Relaxed structures from a DFT study of Pt on Ge's site at the perfect screw dislocation in Ge (Fd-3m)

They can include metastable forms and reference structures, such as a clean host or a free molecule. Learned potentials proposed many of the starting structures, and made any amorphous part.

The defect in the dipole's cell (Ge575Pt), relaxed in r2SCAN:
576
Lattice="21.2816 -19.7002 2.0054 20.7081 19.7002 -2.014 0 0 16.0607" pbc="T T T"
Ge 30.178 10.263 -1.014
Ge 27.842 9.498 -0.792
Ge 13.87 6.906 -0.655
Ge 13.872 9.365 -0.719
Ge 25.527 6.231 -0.598
Ge 16.189 10.208 -0.583
Ge 23.18 10.282 -0.577
Ge 25.489 13.592 -0.615
Ge 18.561 6.139 -0.488
Ge 20.875 6.983 -0.483
Ge 20.861 9.443 -0.528
Ge 16.184 12.669 -0.548
Ge 23.169 12.745 -0.521
Ge 18.5 13.509 -0.476
Ge 18.598 3.681 -0.338
Ge 18.472 15.967 -0.339
Ge 20.779 16.821 -0.318
Ge 20.71 19.276 -0.059
Ge 27.799 -0.263 0.022
Ge 16.461 0.383 -0.02
Ge 23.395 0.445 0.009
Ge 40.801 0.402 0.001
Ge 14.201 -0.471 0.058
Ge 5.836 0.471 0.084
Ge 30.054 0.584 0.183
Ge 25.747 -3.657 0.444
Ge 14.123 -2.934 0.379
Ge 5.714 2.919 0.375
Ge 36.068 3.628 0.389
Ge 33.752 2.764 0.505
Ge 28.028 -2.731 0.621
Ge 8.048 3.668 0.634
Ge 11.832 -6.289 0.745
Ge 11.842 -3.87 0.669
Ge 8.046 6.148 0.74
Ge 30.456 -6.967 0.886
Ge 31.364 6.989 0.858
Ge 31.368 9.446 0.94
Ge 30.46 -9.437 0.962
Ge 10.359 9.421 1.021
Ge 9.477 -6.979 1.077
Ge 10.361 6.953 1.098
Ge 32.767 -6.156 1.238
Ge 28.992 3.902 1.24
Ge 29.013 6.311 1.182
Ge 12.695 10.198 1.241
Ge 32.756 -3.672 1.342
Ge 26.681 10.293 1.272
Ge 26.676 12.761 1.339
Ge 7.066 -2.774 1.436
Ge 12.759 2.801 1.41
Ge 26.76 2.835 1.408
Ge 15.055 6.109 1.402
Ge 24.369 7.001 1.44
Ge 17.364 9.403 1.441
Ge 24.357 9.465 1.414
Ge 15.007 13.488 1.446
Ge 22.051 6.163 1.53
Ge 17.376 6.944 1.492
Ge 19.681 10.244 1.479
Ge 19.668 12.702 1.525
Ge 21.983 13.544 1.511
Ge 4.75 -3.64 1.557
Ge 35.092 -2.931 1.588
Ge 15.078 3.647 1.555
Ge 10.761 -0.564 1.679
Ge 19.778 2.859 1.704
Ge 22.086 3.703 1.671
Ge 21.949 16.002 1.658
Ge 34.946 -0.483 1.879
Ge 17.561 -0.45 2.046
Ge 2.286 0.437 1.985
Ge 12.979 0.373 1.971
Ge 19.866 0.405 1.998
Ge 37.276 0.375 1.984
Ge 24.647 -0.352 2.067
Ge 6.976 -0.34 2.115
Pt 26.902 0.515 2.13
Ge 20.035 -16.842 2.27
Ge 22.342 -15.987 2.295
Ge 22.261 -3.686 2.323
Ge 17.605 -2.906 2.288
Ge 37.245 2.824 2.347
Ge 22.318 -13.529 2.434
Ge 19.964 -6.994 2.447
Ge 15.296 -3.749 2.388
Ge 24.573 -2.818 2.392
Ge 4.542 3.738 2.389
Ge 17.655 -12.763 2.472
Ge 24.633 -12.69 2.515
Ge 17.65 -10.3 2.527
Ge 19.969 -9.457 2.488
Ge 15.308 -6.206 2.525
Ge 22.281 -6.149 2.463
Ge 15.333 -13.603 2.559
Ge 24.631 -10.229 2.552
Ge 26.95 -6.931 2.639
Ge 10.629 -2.89 2.615
Ge 32.516 3.624 2.635
Ge 12.992 -9.486 2.729
Ge 26.949 -9.389 2.699
Ge 12.995 -7.037 2.739
Ge 29.295 -3.655 2.722
Ge 29.284 -6.132 2.83
Ge 29.857 0.595 2.819
Ge 9.203 3.007 2.768
Ge 32.533 6.099 2.786
Ge 30.177 10.265 3.007
Ge 9.106 0.597 3.05
Ge 33.974 -7.047 3.24
Ge 8.301 -6.127 3.157
Ge 30.153 2.99 3.168
Ge 11.551 6.116 3.177
Ge 8.317 -3.653 3.28
Ge 11.556 3.644 3.32
Ge 27.855 7.012 3.261
Ge 13.863 9.401 3.302
Ge 27.846 9.475 3.257
Ge 31.592 -2.873 3.37
Ge 25.555 6.133 3.414
Ge 13.875 6.935 3.367
Ge 16.189 10.217 3.432
Ge 23.176 10.272 3.434
Ge 25.484 13.578 3.387
Ge 25.595 3.632 3.495
Ge 18.552 6.131 3.523
Ge 20.87 6.973 3.525
Ge 20.857 9.433 3.483
Ge 16.177 12.676 3.465
Ge 23.167 12.735 3.489
Ge 18.493 13.517 3.54
Ge 36.272 -3.753 3.588
Ge 3.544 -2.837 3.626
Ge 16.273 2.82 3.622
Ge 38.581 -2.911 3.69
Ge 23.263 2.875 3.695
Ge 18.586 3.671 3.668
Ge 18.465 15.977 3.678
Ge 20.772 16.825 3.701
Ge 38.518 -0.453 3.93
Ge 27.785 -0.618 4.037
Ge 3.378 -0.394 3.982
Ge 21.051 -0.431 4.02
Ge 16.324 0.374 3.996
Ge 23.353 0.423 3.995
Ge 33.857 0.37 3.993
Ge 40.823 0.4 3.985
Ge 20.688 19.279 3.981
Ge 14.002 -0.486 4.105
Ge 5.637 0.458 4.066
Ge 23.518 -16.81 4.275
Ge 18.854 -16.031 4.312
Ge 18.771 -3.733 4.313
Ge 21.079 -2.883 4.293
Ge 31.588 -0.531 4.282
Ge 18.793 -6.191 4.447
Ge 14.118 -2.935 4.392
Ge 5.713 2.92 4.392
Ge 36.048 3.641 4.416
Ge 18.827 -13.57 4.458
Ge 25.806 -13.506 4.525
Ge 21.145 -12.726 4.452
Ge 21.136 -10.266 4.498
Ge 23.456 -9.43 4.546
Ge 16.477 -7.03 4.52
Ge 23.446 -6.969 4.499
Ge 25.747 -3.678 4.459
Ge 14.155 -12.793 4.615
Ge 16.477 -9.491 4.551
Ge 25.766 -6.141 4.609
Ge 11.784 -3.685 4.645
Ge 33.722 2.801 4.554
Ge 28.128 -12.692 4.704
Ge 14.161 -10.335 4.686
Ge 28.128 -10.235 4.722
Ge 11.784 -6.165 4.747
Ge 28.11 -2.947 4.687
Ge 7.993 3.857 4.69
Ge 8.002 6.277 4.772
Ge 30.462 -6.987 4.912
Ge 31.352 6.945 4.867
Ge 30.457 -9.449 4.977
Ge 10.364 9.428 5.04
Ge 31.355 9.413 4.95
Ge 9.468 -6.967 5.104
Ge 10.357 6.967 5.108
Ge 32.814 -6.288 5.233
Ge 29.04 6.135 5.223
Ge 32.822 -3.865 5.302
Ge 29.038 3.651 5.322
Ge 12.693 10.214 5.286
Ge 26.663 10.311 5.283
Ge 7.075 -2.816 5.417
Ge 15.053 6.094 5.414
Ge 24.369 6.971 5.432
Ge 24.356 9.445 5.412
Ge 26.659 12.768 5.356
Ge 12.769 2.764 5.457
Ge 22.045 6.161 5.538
Ge 17.374 6.938 5.506
Ge 17.363 9.401 5.454
Ge 19.683 10.242 5.49
Ge 19.671 12.703 5.535
Ge 15.011 13.488 5.469
Ge 21.989 13.548 5.521
Ge 4.755 -3.661 5.559
Ge 35.099 -2.935 5.597
Ge 26.715 2.872 5.569
Ge 15.086 3.626 5.572
Ge 9.075 0.55 5.694
Ge 19.769 2.855 5.708
Ge 22.079 3.703 5.676
Ge 21.958 16.01 5.668
Ge 35.127 -0.471 5.897
Ge 17.56 -0.456 6.004
Ge 6.857 -0.388 5.98
Ge 19.852 0.401 5.971
Ge 26.815 0.434 6.002
Ge 37.4 0.375 5.987
Ge 24.494 -0.4 6.055
Ge 12.862 0.329 6.133
Ge 2.282 0.435 6.051
Ge 20.039 -16.846 6.279
Ge 22.347 -15.998 6.305
Ge 22.25 -3.697 6.34
Ge 17.594 -2.91 6.292
Ge 37.263 2.82 6.347
Ge 22.322 -13.539 6.447
Ge 15.288 -3.759 6.406
Ge 24.563 -2.849 6.403
Ge 4.539 3.736 6.402
Ge 17.65 -12.759 6.491
Ge 24.638 -12.699 6.531
Ge 17.647 -10.299 6.545
Ge 19.965 -9.458 6.506
Ge 19.958 -6.999 6.467
Ge 15.303 -6.218 6.531
Ge 22.273 -6.156 6.482
Ge 15.33 -13.598 6.587
Ge 24.629 -10.242 6.569
Ge 9.205 2.873 6.636
Ge 12.977 -9.498 6.713
Ge 26.955 -9.435 6.71
Ge 12.98 -7.037 6.702
Ge 26.948 -6.973 6.657
Ge 32.496 3.637 6.695
Ge 29.299 -3.743 6.784
Ge 10.63 -3.019 6.779
Ge 32.519 6.112 6.816
Ge 29.281 -6.192 6.876
Ge 31.677 -0.617 6.949
Ge 30.173 10.251 7.015
Ge 10.733 -0.61 7.066
Ge 8.28 -6.127 7.181
Ge 31.635 -3.03 7.244
Ge 11.53 6.112 7.188
Ge 27.836 7.023 7.229
Ge 27.839 9.476 7.241
Ge 33.972 -7.029 7.304
Ge 8.278 -3.657 7.327
Ge 11.516 3.637 7.305
Ge 13.871 9.365 7.311
Ge 30.188 2.869 7.363
Ge 25.528 6.177 7.444
Ge 13.87 6.906 7.376
Ge 16.189 10.208 7.447
Ge 23.183 10.272 7.439
Ge 25.488 13.59 7.412
Ge 18.561 6.137 7.537
Ge 20.877 6.979 7.539
Ge 20.861 9.439 7.497
Ge 16.183 12.67 7.48
Ge 23.17 12.739 7.5
Ge 36.273 -3.755 7.599
Ge 3.564 -2.84 7.631
Ge 16.29 2.827 7.645
Ge 25.543 3.716 7.571
Ge 18.499 13.51 7.553
Ge 38.577 -2.908 7.714
Ge 23.232 2.886 7.712
Ge 18.598 3.679 7.684
Ge 18.471 15.969 7.689
Ge 20.777 16.823 7.711
Ge 33.821 0.32 7.869
Ge 38.508 -0.454 7.983
Ge 3.516 -0.392 8.003
Ge 20.977 -0.426 8.031
Ge 16.462 0.381 8
Ge 23.27 0.432 7.996
Ge 40.796 0.404 8.02
Ge 20.706 19.279 7.964
Ge 14.202 -0.472 8.081
Ge 27.845 -0.41 8.108
Ge 5.836 0.47 8.115
Ge 23.512 -16.808 8.3
Ge 18.862 -16.025 8.321
Ge 18.759 -3.728 8.325
Ge 21.065 -2.88 8.305
Ge 30.053 0.551 8.342
Ge 14.12 -2.936 8.407
Ge 5.715 2.919 8.406
Ge 36.065 3.623 8.419
Ge 18.834 -13.567 8.469
Ge 21.149 -12.725 8.462
Ge 21.139 -10.267 8.511
Ge 16.465 -7.031 8.538
Ge 23.448 -6.968 8.513
Ge 18.78 -6.188 8.462
Ge 25.748 -3.677 8.472
Ge 33.749 2.758 8.538
Ge 25.808 -13.507 8.551
Ge 14.143 -12.776 8.636
Ge 16.471 -9.491 8.568
Ge 23.457 -9.427 8.559
Ge 25.768 -6.137 8.616
Ge 28.068 -2.838 8.643
Ge 14.144 -10.307 8.701
Ge 11.84 -3.875 8.698
Ge 8.049 3.667 8.666
Ge 28.122 -12.673 8.773
Ge 28.126 -10.222 8.773
Ge 11.828 -6.295 8.774
Ge 8.047 6.146 8.773
Ge 30.47 -7.001 8.943
Ge 31.349 6.973 8.895
Ge 30.466 -9.459 9.008
Ge 31.359 9.434 8.972
Ge 9.474 -6.988 9.107
Ge 10.362 6.949 9.138
Ge 10.361 9.417 9.066
Ge 28.996 6.28 9.226
Ge 32.78 -6.176 9.27
Ge 28.986 3.86 9.307
Ge 12.698 10.192 9.277
Ge 26.679 10.292 9.299
Ge 32.784 -3.696 9.369
Ge 12.762 2.8 9.441
Ge 15.057 6.109 9.432
Ge 24.352 9.471 9.434
Ge 26.676 12.76 9.366
Ge 7.065 -2.775 9.465
Ge 17.379 6.942 9.52
Ge 24.359 7.012 9.458
Ge 17.365 9.402 9.47
Ge 19.683 10.243 9.506
Ge 15.011 13.484 9.48
Ge 21.983 13.544 9.534
Ge 4.749 -3.641 9.586
Ge 35.111 -2.937 9.618
Ge 26.708 2.917 9.592
Ge 15.081 3.646 9.585
Ge 22.044 6.169 9.559
Ge 19.668 12.702 9.553
Ge 10.767 -0.565 9.71
Ge 19.764 2.858 9.733
Ge 22.069 3.71 9.702
Ge 21.948 16.002 9.684
Ge 34.981 -0.487 9.891
Ge 2.283 0.439 10.012
Ge 12.987 0.372 10.002
Ge 19.838 0.405 10.029
Ge 37.298 0.376 10.003
Ge 26.629 0.461 9.996
Ge 17.542 -0.453 10.077
Ge 24.375 -0.4 10.058
Ge 6.976 -0.341 10.145
Ge 20.034 -16.841 10.296
Ge 22.341 -15.986 10.323
Ge 17.599 -2.91 10.318
Ge 15.291 -3.753 10.418
Ge 22.237 -3.7 10.351
Ge 24.542 -2.847 10.405
Ge 37.255 2.825 10.373
Ge 4.542 3.74 10.419
Ge 22.318 -13.528 10.464
Ge 17.653 -12.766 10.503
Ge 24.633 -12.688 10.545
Ge 19.964 -9.462 10.518
Ge 19.954 -7.002 10.477
Ge 22.268 -6.158 10.493
Ge 15.331 -13.608 10.59
Ge 17.646 -10.304 10.558
Ge 24.632 -10.228 10.584
Ge 15.302 -6.211 10.556
Ge 10.631 -2.891 10.645
Ge 26.949 -9.385 10.73
Ge 26.954 -6.927 10.672
Ge 32.548 3.647 10.673
Ge 12.985 -9.495 10.76
Ge 12.99 -7.044 10.77
Ge 29.31 -3.657 10.763
Ge 9.205 3.005 10.799
Ge 32.546 6.116 10.821
Ge 29.291 -6.13 10.871
Ge 30.1 0.606 10.97
Ge 30.178 10.272 11.037
Ge 9.108 0.595 11.081
Ge 8.302 -6.128 11.186
Ge 30.198 3.018 11.231
Ge 11.555 6.111 11.211
Ge 33.98 -7.054 11.277
Ge 8.318 -3.653 11.309
Ge 27.845 7.03 11.295
Ge 13.867 9.4 11.337
Ge 27.846 9.488 11.287
Ge 31.625 -2.895 11.391
Ge 11.559 3.641 11.353
Ge 13.878 6.933 11.4
Ge 25.484 13.582 11.414
Ge 25.522 6.214 11.465
Ge 20.856 9.437 11.513
Ge 16.193 10.215 11.464
Ge 23.172 10.283 11.457
Ge 16.18 12.674 11.498
Ge 23.164 12.742 11.514
Ge 36.278 -3.757 11.624
Ge 25.536 3.761 11.577
Ge 18.552 6.132 11.555
Ge 20.868 6.977 11.558
Ge 18.495 13.516 11.572
Ge 38.585 -2.911 11.723
Ge 3.543 -2.836 11.655
Ge 16.273 2.82 11.655
Ge 23.238 2.898 11.733
Ge 18.585 3.671 11.703
Ge 18.466 15.977 11.712
Ge 20.773 16.823 11.733
Ge 27.982 -0.335 11.932
Ge 38.528 -0.453 11.958
Ge 3.374 -0.393 12.01
Ge 16.33 0.375 12.039
Ge 23.28 0.445 12.04
Ge 33.975 0.378 12.026
Ge 40.83 0.402 12.015
Ge 20.687 19.278 12.014
Ge 14.006 -0.486 12.142
Ge 21.004 -0.419 12.067
Ge 5.635 0.458 12.095
Ge 23.518 -16.808 12.303
Ge 18.86 -16.028 12.341
Ge 18.769 -3.729 12.344
Ge 21.074 -2.874 12.326
Ge 31.765 -0.568 12.31
Ge 14.12 -2.935 12.424
Ge 5.712 2.921 12.422
Ge 36.072 3.65 12.445
Ge 18.832 -13.567 12.488
Ge 21.149 -12.721 12.482
Ge 21.141 -10.259 12.528
Ge 23.454 -6.954 12.527
Ge 18.792 -6.187 12.478
Ge 25.744 -3.638 12.48
Ge 25.807 -13.503 12.556
Ge 14.166 -12.783 12.646
Ge 16.48 -9.486 12.582
Ge 23.46 -9.417 12.575
Ge 16.478 -7.027 12.551
Ge 25.773 -6.107 12.631
Ge 28.058 -2.768 12.602
Ge 33.757 2.807 12.58
Ge 28.129 -12.689 12.735
Ge 14.166 -10.328 12.717
Ge 11.785 -3.683 12.676
Ge 7.993 3.857 12.72
Ge 28.128 -10.23 12.754
Ge 11.786 -6.162 12.777
Ge 8.003 6.277 12.801
Ge 31.36 6.962 12.897
Ge 30.452 -9.435 13.017
Ge 30.456 -6.966 12.956
Ge 31.36 9.428 12.98
Ge 9.47 -6.962 13.134
Ge 10.357 6.968 13.138
Ge 10.364 9.431 13.069
Ge 32.817 -6.293 13.269
Ge 32.821 -3.873 13.345
Ge 29.043 6.168 13.251
Ge 12.693 10.216 13.32
Ge 26.66 10.326 13.313
Ge 7.076 -2.815 13.446
Ge 29.042 3.692 13.352
Ge 15.055 6.092 13.447
Ge 24.344 9.485 13.45
Ge 26.659 12.779 13.386
Ge 12.771 2.761 13.49
Ge 17.375 6.937 13.54
Ge 24.347 7.032 13.475
Ge 17.365 9.4 13.486
Ge 19.685 10.242 13.523
Ge 15.011 13.488 13.503
Ge 4.756 -3.659 13.587
Ge 35.102 -2.938 13.632
Ge 26.702 2.954 13.584
Ge 15.088 3.625 13.607
Ge 22.041 6.174 13.575
Ge 19.673 12.703 13.567
Ge 21.991 13.547 13.553
Ge 9.074 0.549 13.723
Ge 19.767 2.86 13.748
Ge 22.07 3.715 13.721
Ge 21.96 16.009 13.7
Ge 35.181 -0.474 13.945
Ge 26.805 0.515 13.919
Ge 6.856 -0.387 14.009
Ge 19.863 0.408 14.038
Ge 37.439 0.378 14.031
Ge 17.569 -0.45 14.056
Ge 24.509 -0.374 14.051
Ge 2.282 0.435 14.083
Ge 12.863 0.328 14.167
Ge 20.043 -16.844 14.309
Ge 22.35 -15.994 14.335
Ge 17.6 -2.905 14.327
Ge 15.292 -3.754 14.438
Ge 22.255 -3.683 14.369
Ge 24.565 -2.824 14.43
Ge 37.274 2.823 14.382
Ge 4.539 3.738 14.432
Ge 22.326 -13.534 14.477
Ge 17.66 -12.751 14.521
Ge 19.971 -9.45 14.536
Ge 19.964 -6.99 14.496
Ge 22.28 -6.144 14.509
Ge 15.342 -13.589 14.617
Ge 24.641 -12.691 14.56
Ge 17.654 -10.291 14.575
Ge 24.633 -10.231 14.598
Ge 15.307 -6.212 14.563
Ge 12.983 -9.488 14.743
Ge 26.959 -9.416 14.737
Ge 12.984 -7.029 14.733
Ge 26.948 -6.948 14.677
Ge 9.204 2.873 14.666
Ge 32.527 3.656 14.708
Ge 29.244 -3.603 14.76
Ge 10.632 -3.017 14.809
Ge 32.534 6.129 14.84
Ge 29.257 -6.098 14.887
Ge 31.725 -0.607 14.93
Ge 10.732 -0.609 15.097
Ge 8.281 -6.12 15.212
Ge 11.531 6.11 15.215
Ge 33.97 -7.025 15.342
Ge 31.613 -3.007 15.266
Ge 11.515 3.636 15.334
Ge 27.841 7.054 15.256
Ge 8.279 -3.653 15.358
Ge 30.221 2.922 15.373
Ge 36.268 -3.755 15.637
Ge 25.543 3.789 15.583
Ge 38.574 -2.909 15.749
Ge 3.565 -2.841 15.662
Ge 16.291 2.828 15.681
Ge 23.258 2.894 15.738
Ge 33.842 0.332 15.894
Ge 38.515 -0.456 16.033
Ge 3.516 -0.392 16.034
Ge 21.061 -0.408 16.087
Ge 23.512 -16.807 16.331
Ge 21.084 -2.865 16.343
Ge 18.871 -16.021 16.353
Ge 18.773 -3.716 16.357
Ge 18.839 -13.563 16.5
Ge 21.153 -12.719 16.493
Ge 21.145 -10.26 16.541
Ge 23.454 -6.957 16.542
Ge 18.792 -6.177 16.493
Ge 25.809 -13.504 16.58
Ge 16.48 -9.481 16.598
Ge 23.462 -9.418 16.589
Ge 16.475 -7.021 16.568
Ge 25.775 -6.123 16.644
Ge 14.156 -12.763 16.663
Ge 14.152 -10.296 16.73
Ge 28.123 -12.668 16.8
Ge 28.125 -10.214 16.797
